Relaxed point defects in Cd3ZnTe4 (I-42m)

Each is one defect in a periodic cell, named by the atoms that it adds and removes. Nearby atoms may have rearranged, and its site needn't be the most stable one. Unless it was free, the lattice is the bulk crystal's, which may come from another functional.

Ag in place of one Cd atom (AgCd47Te64Zn16, charge -1), relaxed in r2SCAN+rVV10:
128
Lattice="0 -12.8172 -12.7899 -12.8172 0 -12.7899 12.8172 0 -12.7899" pbc="T T T"
Te 1.531 -11.289 -33.52
Cd 3.197 -9.622 -31.981
Te -1.517 -11.303 -30.451
Te 4.89 -11.293 -30.447
Te 1.526 -7.929 -30.447
Cd -3.209 -12.816 -28.78
Cd -0.002 -9.61 -28.782
Cd 6.421 -9.621 -28.767
Cd 3.197 -6.4 -28.766
Te -4.734 -11.141 -27.11
Te 1.68 -11.138 -27.115
Te 8.096 -11.134 -27.116
Te -1.678 -8.086 -27.111
Te 4.733 -8.087 -27.117
Te 1.684 -4.727 -27.114
Zn -3.208 -9.61 -25.585
Zn 3.209 -9.61 -25.584
Zn 9.641 -9.641 -25.552
Cd -6.406 -6.406 -25.575
Cd -0.002 -6.389 -25.569
Cd 6.41 -6.411 -25.564
Zn 3.181 -3.181 -25.553
Te 11.164 -11.164 -24.084
Te 4.727 -11.134 -24.05
Te 1.684 -8.092 -24.051
Te 8.093 -8.094 -24.059
Te 4.727 -4.728 -24.059
Te 1.658 -1.652 -24.092
Te -8.099 -11.125 -24.045
Te -1.686 -11.131 -24.047
Te -4.724 -8.093 -24.045
Te -1.691 -4.718 -24.044
Cd 3.208 -12.815 -22.374
Cd 9.642 -12.779 -22.412
Cd -6.419 -9.622 -22.388
Cd 0.003 -9.61 -22.373
Cd 6.42 -9.612 -22.381
Cd 12.778 -9.64 -22.412
Cd -3.196 -6.397 -22.39
Cd 3.208 -6.401 -22.382
Cd 9.611 -6.419 -22.383
Cd 0.046 -3.176 -22.418
Cd 6.399 -3.207 -22.382
Cd 3.18 -0.043 -22.412
Te -4.881 -11.285 -20.715
Te 1.523 -11.295 -20.71
Te 7.933 -11.302 -20.717
Te -7.933 -7.934 -20.719
Te -1.531 -7.933 -20.717
Te 4.884 -7.938 -20.72
Te 11.299 -7.935 -20.716
Te -4.883 -4.884 -20.719
Te 1.52 -4.883 -20.72
Te 7.936 -4.883 -20.72
Te -1.527 -1.533 -20.73
Te 4.885 -1.519 -20.716
Cd -3.194 -9.62 -19.162
Cd 3.208 -9.615 -19.168
Cd 9.612 -9.615 -19.187
Zn -6.408 -6.409 -19.19
Zn -0.001 -6.406 -19.192
Zn 6.41 -6.41 -19.191
Cd -9.621 -3.197 -19.161
Cd -3.196 -3.196 -19.19
Cd 3.205 -3.205 -19.185
Cd 9.612 -3.206 -19.169
Zn 0 0 -19.214
Te 4.889 -11.309 -17.654
Te -4.888 -7.928 -17.653
Te 1.516 -7.923 -17.661
Te 7.929 -7.933 -17.655
Te -7.927 -4.892 -17.653
Te -1.524 -4.89 -17.657
Te 4.89 -4.888 -17.655
Te 11.304 -4.893 -17.655
Te -4.889 -1.526 -17.656
Te 1.517 -1.516 -17.661
Te 7.929 -1.512 -17.656
Te -1.52 -11.291 -17.641
Cd 0.045 -9.63 -15.958
Cd 6.399 -9.615 -15.988
Cd -3.195 -6.419 -15.975
Cd 3.207 -6.415 -15.985
Cd 9.61 -6.403 -15.986
Cd -6.42 -3.196 -15.976
Cd 0.002 -3.208 -15.992
Cd 6.418 -3.204 -15.987
Cd 12.773 -3.182 -15.95
Cd 3.209 -0.002 -15.99
Cd 9.644 -0.04 -15.954
Cd 3.17 -12.778 -15.95
Te 1.655 -11.153 -14.288
Te -1.682 -8.094 -14.325
Te 4.738 -8.081 -14.316
Te -4.732 -4.732 -14.327
Te 1.677 -4.734 -14.321
Te 8.086 -4.732 -14.317
Te -8.095 -1.684 -14.327
Te -1.68 -1.681 -14.325
Te 4.734 -1.678 -14.32
Te 11.166 -1.651 -14.28
Ag 0.006 -12.807 -12.788
Zn 3.187 -9.632 -12.827
Cd 0.001 -6.431 -12.78
Zn -3.208 -3.209 -12.795
Zn 3.208 -3.209 -12.795
Zn 9.637 -3.182 -12.825
Cd -6.433 0 -12.78
Cd 0 0 -12.782
Cd 6.431 0.001 -12.78
Te 1.694 -8.101 -11.257
Te -1.683 -4.727 -11.261
Te 4.726 -4.725 -11.254
Te -4.727 -1.684 -11.262
Te 1.687 -1.687 -11.257
Te 8.101 -1.693 -11.256
Cd 3.197 -6.42 -9.599
Cd -0.002 -3.208 -9.583
Cd 6.42 -3.196 -9.598
Cd -3.209 -0.002 -9.586
Te 1.532 -4.884 -7.926
Te -1.523 -1.522 -7.921
Te 4.883 -1.533 -7.925
Zn 0.001 -6.41 -6.4
Zn -6.407 0.001 -6.399
Zn 0 0 -6.374
Zn 6.408 -0.002 -6.399
Te 1.521 -1.526 -4.851

Ag in place of one Cd atom (AgCd47Te64Zn16, charge +1), relaxed in r2SCAN+rVV10:
128
Lattice="0 -12.8172 -12.7899 -12.8172 0 -12.7899 12.8172 0 -12.7899" pbc="T T T"
Te 1.526 -11.293 -33.53
Zn 0.001 -12.815 -31.993
Cd 3.202 -9.615 -31.972
Te -1.521 -11.296 -30.458
Te 4.894 -11.292 -30.454
Te 1.525 -7.924 -30.455
Cd 3.207 -12.814 -28.782
Cd 0.001 -9.61 -28.785
Te -4.733 -11.139 -27.121
Te 1.682 -11.134 -27.123
Te 8.105 -11.129 -27.126
Te -1.677 -8.084 -27.122
Te 4.732 -8.084 -27.128
Te 1.681 -4.71 -27.129
Cd 0.001 -12.816 -25.58
Cd 6.427 -12.802 -25.584
Zn -3.204 -9.612 -25.592
Zn 3.21 -9.605 -25.593
Zn 9.638 -9.635 -25.552
Cd 0.01 -6.393 -25.583
Cd 6.409 -6.406 -25.574
Zn 3.177 -3.176 -25.56
Te 11.17 -11.165 -24.109
Te -8.101 -11.141 -24.061
Te -1.684 -11.132 -24.062
Te 4.73 -11.128 -24.066
Te -4.724 -8.089 -24.062
Te 1.686 -8.088 -24.065
Te 8.092 -8.09 -24.07
Te -1.671 -4.71 -24.061
Te 4.727 -4.722 -24.074
Te 1.653 -1.641 -24.11
Cd 3.209 -12.81 -22.393
Cd 9.64 -12.773 -22.404
Cd -6.413 -9.616 -22.387
Cd 0.004 -9.608 -22.39
Cd 6.418 -9.608 -22.394
Cd 12.778 -9.64 -22.4
Cd -3.196 -6.397 -22.39
Cd 3.208 -6.393 -22.4
Cd 0.039 -3.17 -22.407
Cd 3.184 -0.037 -22.401
Te -4.882 -11.289 -20.73
Te 1.523 -11.293 -20.731
Te 7.931 -11.292 -20.728
Te -7.933 -7.931 -20.73
Te -1.525 -7.93 -20.732
Te 4.885 -7.927 -20.74
Te 11.295 -7.929 -20.728
Te -4.884 -4.882 -20.73
Te 1.523 -4.882 -20.732
Te 7.93 -4.885 -20.738
Te -1.523 -1.521 -20.742
Te 4.89 -1.522 -20.726
Zn -6.405 -12.812 -19.193
Zn 0 -12.815 -19.187
Cd -3.203 -9.61 -19.178
Cd 3.206 -9.605 -19.195
Cd 9.613 -9.611 -19.19
Zn -6.409 -6.407 -19.19
Zn -0.001 -6.406 -19.196
Zn 6.408 -6.408 -19.204
Cd -3.2 -3.199 -19.184
Cd 3.204 -3.203 -19.19
Te -1.523 -11.292 -17.664
Te 4.885 -11.295 -17.672
Te -4.888 -7.925 -17.667
Te 1.518 -7.929 -17.668
Te 7.927 -7.926 -17.665
Te -7.929 -4.888 -17.668
Te -1.522 -4.889 -17.666
Te 4.89 -4.889 -17.664
Te 11.299 -4.882 -17.669
Te -4.89 -1.522 -17.666
Te 1.522 -1.519 -17.668
Te 7.935 -1.515 -17.667
Cd 3.18 -12.784 -15.977
Cd -6.398 -9.611 -15.982
Cd 0.02 -9.63 -15.972
Cd 6.406 -9.616 -15.995
Cd -9.615 -6.397 -15.981
Cd -3.203 -6.413 -15.981
Cd 3.199 -6.409 -15.992
Cd 9.618 -6.405 -15.995
Cd -6.419 -3.199 -15.984
Cd 0 -3.203 -15.994
Cd 6.41 -3.195 -15.996
Cd 12.785 -3.173 -15.972
Cd -3.205 0.001 -15.993
Cd 9.637 -0.022 -15.97
Te 1.649 -11.163 -14.313
Te -1.684 -8.097 -14.333
Te 4.722 -8.095 -14.333
Te -4.732 -4.727 -14.337
Te 1.677 -4.73 -14.33
Te 8.098 -4.716 -14.334
Te -8.106 -1.68 -14.34
Te -1.681 -1.681 -14.333
Te 4.735 -1.673 -14.33
Te 11.171 -1.639 -14.304
Ag 0.007 -12.806 -12.786
Zn 3.18 -9.636 -12.808
Cd -0.008 -6.419 -12.789
Cd 6.41 -6.406 -12.79
Zn -3.209 -3.207 -12.801
Zn 3.206 -3.201 -12.802
Zn 9.638 -3.177 -12.808
Cd -6.424 -0.01 -12.795
Te 1.674 -8.104 -11.269
Te -1.686 -4.725 -11.273
Te 4.726 -4.725 -11.272
Te -4.728 -1.684 -11.274
Te 1.685 -1.684 -11.271
Te 8.104 -1.67 -11.27
Cd -3.206 -6.417 -9.606
Cd 3.197 -6.414 -9.6
Cd -6.419 -3.207 -9.607
Cd -0.003 -3.204 -9.598
Cd 6.415 -3.195 -9.597
Cd -3.208 -0.001 -9.601
Te 1.527 -4.882 -7.939
Te -1.524 -1.521 -7.94
Te 4.883 -1.524 -7.94
Zn 0.003 -6.405 -6.403
Cd -3.209 -3.206 -6.404
Cd 3.201 -3.199 -6.386
Zn 6.408 -0.001 -6.404
Te 1.52 -1.519 -4.873

Ag in place of one Cd atom (AgCd47Te64Zn16, atomic moments summing to 0.7 μB), relaxed in r2SCAN+rVV10:
128
Lattice="0 -12.8172 -12.7899 -12.8172 0 -12.7899 12.8172 0 -12.7899" pbc="T T T"
Te 1.531 -11.289 -33.521
Cd 3.202 -9.618 -31.977
Te -1.517 -11.3 -30.454
Te 4.892 -11.292 -30.449
Te 1.527 -7.929 -30.449
Cd 3.206 -12.815 -28.782
Cd 0.002 -9.612 -28.784
Te -4.73 -11.139 -27.116
Te 1.682 -11.136 -27.117
Te 8.101 -11.131 -27.121
Te -1.677 -8.087 -27.117
Te 4.733 -8.087 -27.121
Te 1.686 -4.72 -27.118
Cd 6.426 -12.809 -25.58
Zn -3.203 -9.613 -25.588
Zn 3.209 -9.609 -25.588
Zn 9.633 -9.632 -25.555
Cd -6.407 -6.407 -25.577
Cd 0.005 -6.396 -25.578
Cd 6.41 -6.409 -25.572
Zn 3.188 -3.186 -25.556
Te 11.164 -11.161 -24.094
Te -8.093 -11.133 -24.051
Te -1.683 -11.133 -24.052
Te 4.728 -11.132 -24.056
Te -4.723 -8.092 -24.055
Te 1.686 -8.091 -24.056
Te 8.09 -8.088 -24.062
Te -1.681 -4.72 -24.052
Te 4.733 -4.73 -24.062
Te 1.659 -1.652 -24.1
Cd 3.208 -12.813 -22.383
Cd 9.638 -12.781 -22.403
Cd -6.414 -9.618 -22.386
Cd 0.004 -9.61 -22.382
Cd 6.419 -9.61 -22.39
Cd 12.783 -9.636 -22.404
Cd -3.196 -6.4 -22.388
Cd 3.209 -6.4 -22.392
Cd 0.041 -3.179 -22.409
Cd 3.185 -0.036 -22.405
Te -4.879 -11.288 -20.722
Te 1.525 -11.293 -20.721
Te 7.93 -11.297 -20.721
Te -7.932 -7.933 -20.724
Te -1.526 -7.934 -20.723
Te 4.887 -7.932 -20.731
Te 11.298 -7.929 -20.721
Te -4.883 -4.884 -20.724
Te 1.523 -4.887 -20.723
Te 7.935 -4.884 -20.729
Te -1.526 -1.53 -20.732
Te 4.891 -1.519 -20.721
Zn -6.405 -12.813 -19.191
Zn 0.002 -12.816 -19.181
Cd -3.196 -9.616 -19.171
Cd 3.209 -9.611 -19.186
Cd 9.616 -9.615 -19.19
Zn -6.408 -6.409 -19.189
Zn -0.002 -6.407 -19.193
Zn 6.411 -6.409 -19.198
Cd -9.618 -3.198 -19.17
Cd -3.198 -3.199 -19.188
Cd 3.205 -3.202 -19.191
Cd 9.612 -3.205 -19.184
Zn 0.002 0 -19.208
Te -1.518 -11.293 -17.653
Te 4.887 -11.3 -17.663
Te -4.886 -7.928 -17.659
Te 1.521 -7.928 -17.665
Te 7.931 -7.93 -17.663
Te -7.928 -4.888 -17.659
Te -1.523 -4.889 -17.66
Te 4.892 -4.887 -17.663
Te 11.3 -4.887 -17.662
Te -4.888 -1.525 -17.66
Te 1.521 -1.518 -17.665
Te 7.935 -1.515 -17.662
Cd 3.184 -12.786 -15.967
Cd -6.397 -9.616 -15.98
Cd 0.035 -9.628 -15.969
Cd 6.407 -9.616 -15.994
Cd -9.615 -6.4 -15.98
Cd -3.199 -6.416 -15.979
Cd 3.204 -6.408 -15.992
Cd 9.616 -6.407 -15.992
Cd -6.416 -3.199 -15.981
Cd 0 -3.203 -15.994
Cd 6.413 -3.198 -15.994
Cd 12.785 -3.181 -15.964
Cd -3.205 -0.001 -15.992
Cd 9.64 -0.029 -15.967
Te 1.651 -11.164 -14.308
Te -1.682 -8.097 -14.328
Te 4.723 -8.095 -14.325
Te -4.73 -4.731 -14.331
Te 1.679 -4.729 -14.327
Te 8.098 -4.719 -14.325
Te -8.096 -1.684 -14.33
Te -1.679 -1.68 -14.327
Te 4.734 -1.675 -14.326
Te 11.174 -1.642 -14.298
Ag 0.009 -12.806 -12.788
Zn 3.181 -9.639 -12.814
Cd -0.003 -6.419 -12.788
Zn -3.207 -3.207 -12.798
Zn 3.206 -3.202 -12.798
Zn 9.642 -3.175 -12.813
Cd -6.421 -0.004 -12.789
Cd 0.001 0.001 -12.787
Te 1.685 -8.096 -11.264
Te -1.683 -4.725 -11.265
Te 4.726 -4.724 -11.265
Te -4.725 -1.684 -11.266
Te 1.686 -1.684 -11.262
Te 8.097 -1.682 -11.262
Cd -3.206 -6.416 -9.601
Cd 3.199 -6.415 -9.597
Cd -6.415 -3.207 -9.6
Cd -0.002 -3.205 -9.591
Cd 6.417 -3.197 -9.596
Cd -3.206 -0.002 -9.593
Te 1.529 -4.882 -7.932
Te -1.523 -1.522 -7.929
Te 4.882 -1.527 -7.932
Zn 0.005 -6.408 -6.4
Zn 6.409 -0.003 -6.401
Te 1.522 -1.521 -4.862
